Relaxed surfaces of YNi2Si2 (I4/mmm)

Miller indices refer to the conventional cell with roughly a = 3.9 Å, c = 9.5 Å. A slab's termination, or an adsorbate's site, needn't be the most stable one. Unless it was free, the lattice is the bulk crystal's, which may come from another functional.

A (103) slab (6 Ni, 6 Si and 3 Y atoms), relaxed in RPBE:
15
Lattice="4.0047 0 0 -2.0024 7.6883 0 0 0 21.5486" pbc="T T F"
Ni 2.003 1.407 7.969
Si 0.001 6.814 7.981
Y 2.002 4.612 8.385
Si 0 2.309 8.494
Ni 2.003 7.623 8.806
Ni 0 6.064 10.168
Si 0 3.751 10.506
Y 2.002 1.43 10.774
Si 2.003 6.798 11.042
Ni 2.002 4.485 11.381
Ni -0.001 2.926 12.743
Si 0 0.551 13.055
Y 0 5.937 13.164
Ni 2.002 1.454 13.579
Si 2.002 3.735 13.568

A (103) slab with H added as an adsorbate (1 H, 12 Ni, 12 Si and 6 Y atoms), relaxed in RPBE with the first 16 atoms held:
31
Lattice="2.0024 7.6883 0 -8.0094 0 0 0 0 21.5486" pbc="T T F"
Ni -6.007 1.407 6.719
Ni -2.002 1.407 6.719
Si -4.004 6.814 6.731
Si 0.001 6.814 6.731
Y -6.007 4.612 7.135
Y -2.002 4.612 7.135
Si -4.004 2.309 7.244
Si 0 2.309 7.244
Ni -6.007 7.623 7.556
Ni -2.002 7.623 7.556
Ni -4.004 6.064 8.918
Ni 0 6.064 8.918
Si -4.005 3.751 9.256
Si 0 3.751 9.256
Y -6.007 1.43 9.524
Y -2.002 1.43 9.524
Si -6.006 6.787 9.8
Si -2.002 6.799 9.793
Ni -6.006 4.473 10.128
Ni -2.004 4.492 10.139
Ni -4.011 2.945 11.503
Ni 0.003 2.952 11.502
Si -4.007 0.567 11.788
Si 0.002 0.584 11.782
Y -4.03 5.969 11.934
Y 0.024 5.961 11.933
Ni -2.005 1.462 12.322
Si -6.007 3.743 12.294
Si -2.006 3.739 12.312
Ni -6.005 1.469 12.367
H -6.008 5.106 13.219

A (103) slab with N added as an adsorbate (1 N, 12 Ni, 12 Si and 6 Y atoms), relaxed in RPBE with the first 16 atoms held:
31
Lattice="2.0024 7.6883 0 -8.0094 0 0 0 0 21.5486" pbc="T T F"
Ni -6.007 1.407 6.719
Ni -2.002 1.407 6.719
Si -4.004 6.814 6.731
Si 0.001 6.814 6.731
Y -6.007 4.612 7.135
Y -2.002 4.612 7.135
Si -4.004 2.309 7.244
Si 0 2.309 7.244
Ni -6.007 7.623 7.556
Ni -2.002 7.623 7.556
Ni -4.004 6.064 8.918
Ni 0 6.064 8.918
Si -4.005 3.751 9.256
Si 0 3.751 9.256
Y -6.007 1.43 9.524
Y -2.002 1.43 9.524
Si -6.003 6.802 9.813
Si -2.004 6.81 9.776
Ni -6.011 4.505 10.146
Ni -1.999 4.463 10.096
Ni 0.001 2.932 11.465
Ni -4.011 2.974 11.457
Si -4.011 0.662 11.703
Si 0.01 0.57 11.799
Y -3.857 5.981 12.107
Y -0.145 5.998 12.105
Ni -2 1.455 12.334
Si -6.016 3.722 12.289
Si -2 3.703 12.349
Ni -6.008 1.463 12.353
N -1.993 5.231 13.112
